Relaxed structures from a DFT study of these cases:
- C in place of one Si atom in the top plane of the Si-terminated CoSi2(111) surface
- C in place of one Si atom 1.5 Å below the Si-terminated CoSi2(111) surface
- C in place of one Si atom 4.5 Å below the Si-terminated CoSi2(111) surface
- C in place of one Si atom 6.1 Å below the Si-terminated CoSi2(111) surface

They can include metastable forms, forms that only their symmetry keeps from distorting, and reference structures, such as a clean host or a free molecule. Many lattices were held, and may come from another functional. Learned potentials proposed many of the starting structures, and made any amorphous part.

A slab (1 C, 16 Co and 31 Si atoms), relaxed in rev-vdW-DF2 with the first 12 atoms held:
48
Lattice="7.5604 0 0 -3.7802 6.5475 0 0 0 24.3" pbc="T T F"
Si 0 2.183 5.5
Si 3.78 2.183 5.5
Si -1.89 5.456 5.5
Si 1.89 5.456 5.5
Co 1.89 1.091 6.272
Co 5.67 1.091 6.272
Co 0 4.365 6.272
Co 3.78 4.365 6.272
Si 0 0 7.043
Si 3.78 0 7.043
Si -1.89 3.274 7.043
Si 1.89 3.274 7.043
Si 1.888 1.095 8.561
Si 5.673 1.095 8.561
Si 0 4.366 8.563
Si 3.78 4.362 8.566
Co 0 0.004 9.367
Co 3.78 0.009 9.356
Co -1.884 3.273 9.365
Co 1.884 3.273 9.365
Si 3.78 2.188 10.123
Si -1.885 5.455 10.111
Si 1.885 5.456 10.111
Si 0 2.183 10.153
Si -1.88 3.256 11.675
Si 1.879 3.257 11.675
Si 0 6.543 11.668
Si 3.78 6.539 11.674
Co 3.779 2.186 12.44
Co -1.885 5.451 12.419
Co 1.884 5.451 12.419
Co -0.001 2.156 12.491
Si 1.898 1.068 13.22
Si 5.661 1.068 13.22
Si -0.001 4.351 13.222
Si 3.78 4.387 13.198
Si 3.779 2.22 14.703
Si -1.874 5.369 14.723
Si 1.872 5.369 14.722
Si -0.001 2.077 14.81
Co -0.001 4.235 15.514
Co 3.78 4.343 15.516
Co 2.044 0.954 15.559
Co 5.515 0.954 15.559
C 3.78 0.564 15.881
Si 1.909 3.188 16.22
Si 5.651 3.188 16.22
Si 3.78 6.527 16.186

A slab (1 C, 16 Co and 31 Si atoms), relaxed in rev-vdW-DF2 with the first 12 atoms held:
48
Lattice="7.5604 0 0 -3.7802 6.5475 0 0 0 24.3" pbc="T T F"
Si 0 2.183 5.5
Si 3.78 2.183 5.5
Si -1.89 5.456 5.5
Si 1.89 5.456 5.5
Co 1.89 1.091 6.272
Co 5.67 1.091 6.272
Co 0 4.365 6.272
Co 3.78 4.365 6.272
Si 0 0 7.043
Si 3.78 0 7.043
Si -1.89 3.274 7.043
Si 1.89 3.274 7.043
Si 1.888 1.092 8.558
Si 5.673 1.095 8.561
Si -0.002 4.361 8.561
Si 3.779 4.366 8.567
Co 0.003 0.01 9.37
Co 3.779 0.001 9.355
Co -1.89 3.273 9.365
Co 1.883 3.266 9.37
Si 3.781 2.18 10.116
Si -1.887 5.457 10.116
Si 1.891 5.456 10.101
Si -0.006 2.186 10.163
Si 0.012 0.02 11.679
Si 1.879 3.253 11.679
Si 5.669 3.274 11.671
Si 0.024 6.533 11.663
Co 3.782 2.162 12.433
Co 1.922 5.438 12.404
Co -1.871 5.465 12.433
Co -0.032 2.201 12.515
Si 1.877 1.098 13.191
Si 5.654 1.061 13.229
Si 3.819 4.342 13.169
Si 0.018 4.394 13.229
Si 3.759 2.144 14.742
Si 2.029 5.376 14.663
Si -1.868 5.494 14.742
Si -0.044 2.208 14.823
Co 1.913 1.078 15.501
Co 3.866 4.315 15.478
Co 5.435 0.876 15.559
Co 0.068 4.675 15.559
C 3.581 0.115 15.698
Si -1.829 3.24 16.22
Si 1.889 3.281 16.187
Si 3.774 6.544 16.187

A slab (1 C, 16 Co and 31 Si atoms), relaxed in rev-vdW-DF2 with the first 12 atoms held:
48
Lattice="7.5604 0 0 -3.7802 6.5475 0 0 0 24.3" pbc="T T F"
Si 0 2.183 5.5
Si 3.78 2.183 5.5
Si -1.89 5.456 5.5
Si 1.89 5.456 5.5
Co 1.89 1.091 6.272
Co 5.67 1.091 6.272
Co 0 4.365 6.272
Co 3.78 4.365 6.272
Si 0 0 7.043
Si 3.78 0 7.043
Si -1.89 3.274 7.043
Si 1.89 3.274 7.043
Si 1.888 1.084 8.544
Si -0.003 4.364 8.546
Si 3.788 4.368 8.546
Si 5.669 1.091 8.575
Co 1.894 3.271 9.334
Co -1.888 3.305 9.405
Co -3.753 6.534 9.391
Co -0.035 6.527 9.398
Si -0.004 2.181 10.104
Si 3.784 2.178 10.093
Si 1.889 5.464 10.094
Si -1.893 5.451 10.235
Si 1.876 3.288 11.6
Si -1.865 3.302 11.714
Si -3.75 6.534 11.684
Si -0.03 6.502 11.704
Co 0.016 2.199 12.417
Co 3.767 2.178 12.397
Co 1.873 5.463 12.397
Co -1.889 5.416 12.912
Si 3.7 4.313 13.045
Si 1.898 1.142 13.056
Si 5.692 1.113 13.161
Si 0.09 4.317 13.277
Si 3.784 2.013 14.736
Si 2.126 5.487 14.683
Si 0.274 2.045 14.756
C -1.269 5.006 14.777
Co 1.989 0.283 15.113
Co 4.349 4.662 15.165
Co 5.76 1.13 15.471
Co 0.409 4.199 15.546
Si -1.601 3.303 16.01
Si 2.431 3.456 16.103
Si 0.202 6.394 16.1
Si 0.024 0.041 16.219

A slab (1 C, 16 Co and 31 Si atoms), relaxed in rev-vdW-DF2 with the first 12 atoms held:
48
Lattice="7.5604 0 0 -3.7802 6.5475 0 0 0 24.3" pbc="T T F"
Si 0 2.183 5.5
Si 3.78 2.183 5.5
Si -1.89 5.456 5.5
Si 1.89 5.456 5.5
Co 1.89 1.091 6.272
Co 5.67 1.091 6.272
Co 0 4.365 6.272
Co 3.78 4.365 6.272
Si 0 0 7.043
Si 3.78 0 7.043
Si -1.89 3.274 7.043
Si 1.89 3.274 7.043
Si -0.01 4.375 8.511
Si 1.868 1.06 8.578
Si 5.7 1.076 8.567
Si 3.798 4.398 8.578
Co -1.885 3.281 9.347
Co 1.884 3.278 9.325
Co -0.018 6.542 9.347
Co 3.774 6.537 9.79
Si 0.017 2.239 9.962
Si 3.798 2.19 10.022
Si 1.835 5.414 9.961
Si -1.847 5.426 10.095
Si 4.137 0.108 11.623
Si 2.015 3.167 11.617
Si -1.539 3.215 11.657
C -3.117 6.155 11.682
Co 0.242 1.456 12.071
Co 2.55 5.808 12.098
Co 4.008 2.304 12.337
Co -1.391 5.387 12.317
Si 0.553 4.465 12.98
Si 4.174 4.469 13.046
Si 2.242 1.015 13.108
Si 5.854 1.197 13.164
Si 0.356 2.113 14.516
Si -1.504 5.452 14.641
Si 2.309 5.521 14.558
Si 4.1 2.226 14.678
Co 0.427 4.329 15.206
Co 4.15 4.415 15.339
Co 2.245 1.083 15.389
Co 6.001 1.118 15.399
Si -1.493 3.306 15.997
Si 2.251 3.293 16.028
Si 0.365 6.509 16.016
Si 0.337 0.035 16.09

A slab (1 C, 16 Co and 31 Si atoms), relaxed in rev-vdW-DF2 with the first 12 atoms held:
48
Lattice="7.5604 0 0 -3.7802 6.5475 0 0 0 24.3" pbc="T T F"
Si 0 2.183 5.5
Si 3.78 2.183 5.5
Si -1.89 5.456 5.5
Si 1.89 5.456 5.5
Co 1.89 1.091 6.272
Co 5.67 1.091 6.272
Co 0 4.365 6.272
Co 3.78 4.365 6.272
Si 0 0 7.043
Si 3.78 0 7.043
Si -1.89 3.274 7.043
Si 1.89 3.274 7.043
Si 1.886 1.069 8.525
Si 5.667 1.105 8.516
Si -0.025 4.382 8.516
Si 3.804 4.38 8.537
Co 3.776 0.015 9.424
Co -1.888 3.297 9.435
Co 1.9 3.293 9.407
Co -0.008 0.013 9.541
Si 0.017 2.21 9.886
Si 3.787 2.185 9.918
Si 1.888 5.444 9.865
Si -1.913 5.454 10.03
C 3.204 5.993 11.363
Si 1.936 2.389 11.563
Si 5.707 2.37 11.564
Si 0.054 5.655 11.566
Co 0.051 1.116 11.937
Co 2.061 4.605 11.987
Co 3.82 1.266 12.064
Co -1.736 4.481 12.105
Si 1.926 0.125 12.929
Si 5.724 0.191 12.929
Si 0.114 3.429 12.908
Si 3.88 3.505 12.949
Si 0.073 1.256 14.406
Si 3.826 1.289 14.436
Si -1.831 4.554 14.443
Si 1.975 4.559 14.435
Co 0.082 3.454 15.142
Co 1.949 0.191 15.202
Co 5.739 0.197 15.154
Co 3.839 3.464 15.219
Si 1.955 2.37 15.895
Si 5.748 2.374 15.868
Si 0.073 5.642 15.862
Si 3.844 5.651 15.905

A slab (1 C, 16 Co and 31 Si atoms), relaxed in rev-vdW-DF2 with the first 12 atoms held:
48
Lattice="7.5604 0 0 -3.7802 6.5475 0 0 0 24.3" pbc="T T F"
Si 0 2.183 5.5
Si 3.78 2.183 5.5
Si -1.89 5.456 5.5
Si 1.89 5.456 5.5
Co 1.89 1.091 6.272
Co 5.67 1.091 6.272
Co 0 4.365 6.272
Co 3.78 4.365 6.272
Si 0 0 7.043
Si 3.78 0 7.043
Si -1.89 3.274 7.043
Si 1.89 3.274 7.043
Si 3.927 4.279 8.493
Si 5.627 1.027 8.556
Si 1.814 1.136 8.57
Si 0.033 4.434 8.556
Co 3.656 0.071 9.315
Co -1.759 3.198 9.339
Co 1.991 3.786 9.532
Co 3.386 6.203 9.532
C 1.512 5.674 9.917
Si 0.116 2.114 10.036
Si 3.825 2.222 10.02
Si -1.903 5.397 10.02
Si 0.202 6.43 11.542
Si -1.653 3.136 11.643
Si 2.128 3.052 11.68
Si -3.47 6.45 11.68
Co 2.151 5.305 11.793
Co 0.267 2.027 12.335
Co 4.02 2.02 12.33
Co -1.63 5.328 12.33
Si 5.904 0.9 13.024
Si 0.282 4.257 13.024
Si 3.998 4.239 13.052
Si 2.151 0.94 13.177
Si 2.145 5.308 14.541
Si 0.256 2.034 14.639
Si 4.027 2.039 14.648
Si -1.643 5.313 14.648
Co 5.917 0.918 15.31
Co 0.273 4.237 15.31
Co 4.011 4.231 15.335
Co 2.138 0.947 15.449
Si -1.637 3.127 16
Si 2.133 3.137 16.071
Si -3.541 6.405 16.071
Si 0.251 6.402 16.062
